Relaxed structures: F-43m AlP(110) on Pmc21 ScAlN2(010) [wurtzite (10-10)]

3 cells of AlP(110) on 4 of ScAlN2(010), with [1-1-2] along [100]; the film is strained by +4.3% and −0.7% in the plane and −0.7% along its normal. The learned potential PET-MAD placed the film on the substrate, for up to three pairs of terminations. DFT then relaxed up to 6 Å on each side of the interface, with the rest of the substrate held and the rest of the film rigid, and the same atoms of each slab alone.

The interface (62 Al, 64 N, 30 P and 32 Sc atoms), relaxed in r2SCAN+rVV10:
188
Lattice="6.6435 0 0 0 9.8678 0 0 0 53.76" pbc="T T F"
N 3.315 2.862 6.533
N 6.637 2.862 6.533
Sc 3.316 4.903 6.508
Sc 6.638 4.903 6.508
N 3.315 7.796 6.533
N 6.637 7.796 6.533
Sc 3.316 9.837 6.508
Sc 6.638 9.837 6.508
Al 1.654 2.433 7.37
Al 4.976 2.433 7.37
Al 1.654 7.367 7.37
Al 4.976 7.367 7.37
N 1.654 0.511 7.515
N 4.976 0.511 7.515
N 1.654 5.445 7.515
N 4.976 5.445 7.515
N 1.655 2.97 9.184
N 4.977 2.97 9.184
N 1.655 7.904 9.184
N 4.977 7.904 9.184
Al 1.656 4.844 9.304
Al 4.978 4.844 9.304
Al 1.656 9.778 9.304
Al 4.978 9.778 9.304
N 3.317 0.309 10.209
N 6.639 0.309 10.209
N 3.317 5.243 10.209
N 6.639 5.243 10.209
Sc 3.318 2.473 10.256
Sc 6.64 2.473 10.256
Sc 3.318 7.407 10.256
Sc 6.64 7.407 10.256
Sc 0 0.003 12.325
Sc 3.322 0.003 12.325
Sc 0 4.937 12.325
Sc 3.322 4.937 12.325
N 0 2.775 12.373
N 3.322 2.775 12.373
N 0 7.709 12.373
N 3.322 7.709 12.373
Al 1.661 2.375 13.301
Al 4.983 2.375 13.301
Al 1.661 7.309 13.301
Al 4.983 7.309 13.301
N 1.661 0.497 13.419
N 4.983 0.497 13.419
N 1.661 5.431 13.419
N 4.983 5.431 13.419
N 1.661 2.964 15.072
N 4.983 2.964 15.072
N 1.661 7.898 15.072
N 4.983 7.898 15.072
Al 1.661 4.842 15.191
Al 4.983 4.842 15.191
Al 1.661 9.776 15.191
Al 4.983 9.776 15.191
N 0 0.308 16.118
N 3.322 0.308 16.118
N 0 5.242 16.118
N 3.322 5.242 16.118
Sc 0 2.47 16.166
Sc 3.322 2.47 16.166
Sc 0 7.404 16.166
Sc 3.322 7.404 16.166
Sc 0 0.003 18.241
Sc 3.322 0.003 18.241
Sc 0 4.937 18.241
Sc 3.322 4.937 18.241
N 0 2.775 18.289
N 3.322 2.775 18.289
N 0 7.709 18.289
N 3.322 7.709 18.289
Al 1.661 2.375 19.216
Al 4.983 2.375 19.216
Al 1.661 7.309 19.216
Al 4.983 7.309 19.216
N 1.661 0.497 19.335
N 4.983 0.497 19.335
N 1.661 5.431 19.335
N 4.983 5.431 19.335
N 1.661 2.964 20.987
N 4.983 2.964 20.987
N 1.661 7.898 20.987
N 4.983 7.898 20.987
Al 1.661 4.842 21.106
Al 4.983 4.842 21.106
Al 1.661 9.776 21.106
Al 4.983 9.776 21.106
N 0 0.308 22.033
N 3.322 0.308 22.033
N 0 5.242 22.033
N 3.322 5.242 22.033
Sc 0 2.47 22.081
Sc 3.322 2.47 22.081
Sc 0 7.404 22.081
Sc 3.322 7.404 22.081
Sc 0.003 9.861 24.127
Sc 3.321 9.859 24.145
N 3.305 2.806 24.174
N 6.634 2.808 24.221
Sc 3.297 4.955 24.154
Sc 6.623 4.95 24.158
N 3.307 7.698 24.204
N 6.628 7.693 24.193
Al 1.681 2.408 25.144
Al 4.941 2.375 25.083
Al 1.644 7.287 25.113
N 1.652 0.529 25.181
N 4.999 0.495 25.206
Al 4.97 7.329 25.153
N 1.634 5.405 25.296
N 4.957 5.451 25.25
N 4.832 2.968 26.841
N 1.601 7.9 26.849
N 5.01 7.915 26.939
Al 1.651 9.807 26.937
N 1.744 2.958 26.962
Al 4.872 4.847 26.99
Al 5.026 9.804 26.998
Al 1.654 4.82 27.081
N 3.324 0.234 27.784
Sc 6.557 2.567 27.8
N 0.069 0.428 27.889
N 3.271 5.416 27.925
Sc 0.021 7.355 27.982
Sc 3.369 2.24 28.137
N 6.533 5.12 28.057
Sc 3.252 7.769 28.054
P 3.564 5.389 29.676
Al 0.476 0.606 29.769
Al 5.88 4.732 29.845
P 1.287 8.306 30.029
P 5.465 2.359 30.071
Al 3.126 7.274 31.011
P 2.157 1.918 31.485
Al 2.363 4.408 31.648
P 4.724 8.731 31.835
Al 4.41 1.236 31.853
P 0.183 5.321 31.875
Al 0.202 7.68 31.983
Al 1.24 1.141 33.635
P 5.649 1.965 33.727
Al 5.664 4.351 33.736
P 3.465 5.186 33.664
Al 3.495 7.657 33.684
P 1.315 8.603 33.801
Al 4.579 1.075 35.625
P 2.365 1.934 35.625
Al 2.365 4.364 35.625
P 0.15 5.223 35.625
Al 0.15 7.653 35.625
P 4.579 8.512 35.625
Al 1.257 1.075 37.544
P 5.686 1.934 37.544
Al 5.686 4.364 37.544
P 3.472 5.223 37.544
Al 3.472 7.653 37.544
P 1.258 8.512 37.544
Al 4.579 1.075 39.463
P 2.365 1.934 39.463
Al 2.365 4.364 39.463
P 0.15 5.223 39.463
Al 0.15 7.653 39.463
P 4.579 8.512 39.463
Al 1.257 1.075 41.382
P 5.686 1.934 41.382
Al 5.686 4.364 41.382
P 3.472 5.223 41.382
Al 3.472 7.653 41.382
P 1.258 8.512 41.382
Al 4.57 1.064 43.279
P 2.346 1.918 43.312
Al 2.356 4.353 43.279
P 0.131 5.207 43.312
Al 0.141 7.643 43.279
P 4.56 8.496 43.312
P 5.682 1.936 45.214
P 3.468 5.226 45.214
P 1.253 8.515 45.214
Al 1.249 1.079 45.288
Al 5.678 4.369 45.288
Al 3.464 7.658 45.288
Al 4.248 0.835 46.695
Al 2.033 4.124 46.695
Al 6.462 7.414 46.695
P 2.251 1.864 47.282
P 0.036 5.153 47.282
P 4.465 8.443 47.282

The strained slab of F-43m AlP(110) alone (30 Al and 30 P atoms), relaxed in r2SCAN+rVV10:
60
Lattice="6.6435 0 0 0 9.8678 0 0 0 30.72" pbc="T T F"
P 5.517 2.041 6.581
P 3.303 5.33 6.581
P 1.086 8.62 6.581
Al 0.869 1.013 7.167
Al 5.299 4.302 7.166
Al 3.082 7.591 7.165
Al 4.513 1.254 8.575
Al 2.299 4.544 8.574
Al 0.084 7.833 8.574
P 2.302 2.113 8.653
P 0.088 5.402 8.652
P 4.514 8.691 8.651
Al 1.185 1.242 10.585
P 5.605 2.097 10.551
Al 5.614 4.533 10.585
P 3.391 5.386 10.551
Al 3.401 7.821 10.586
P 1.177 8.674 10.551
Al 4.515 1.254 12.482
P 2.301 2.112 12.482
Al 2.301 4.543 12.482
P 0.087 5.402 12.482
Al 0.086 7.832 12.482
P 4.516 8.691 12.482
Al 1.194 1.254 14.401
P 5.623 2.112 14.401
Al 5.623 4.543 14.401
P 3.408 5.402 14.401
Al 3.408 7.832 14.401
P 1.194 8.691 14.401
Al 4.515 1.254 16.32
P 2.301 2.112 16.32
Al 2.301 4.543 16.32
P 0.087 5.402 16.32
Al 0.086 7.832 16.32
P 4.516 8.691 16.32
Al 1.194 1.254 18.24
P 5.623 2.112 18.24
Al 5.623 4.543 18.24
P 3.408 5.402 18.24
Al 3.408 7.832 18.24
P 1.194 8.691 18.24
Al 4.506 1.243 20.137
Al 2.292 4.532 20.137
Al 0.077 7.821 20.137
P 2.282 2.097 20.17
P 0.068 5.386 20.17
P 4.497 8.675 20.17
Al 1.186 1.258 22.145
P 5.618 2.115 22.071
Al 5.615 4.548 22.145
P 3.404 5.404 22.071
Al 3.4 7.837 22.145
P 1.189 8.694 22.071
Al 4.184 1.014 23.552
Al 1.97 4.303 23.552
Al 6.399 7.593 23.552
P 2.187 2.043 24.139
P 6.616 5.332 24.139
P 4.402 8.621 24.139
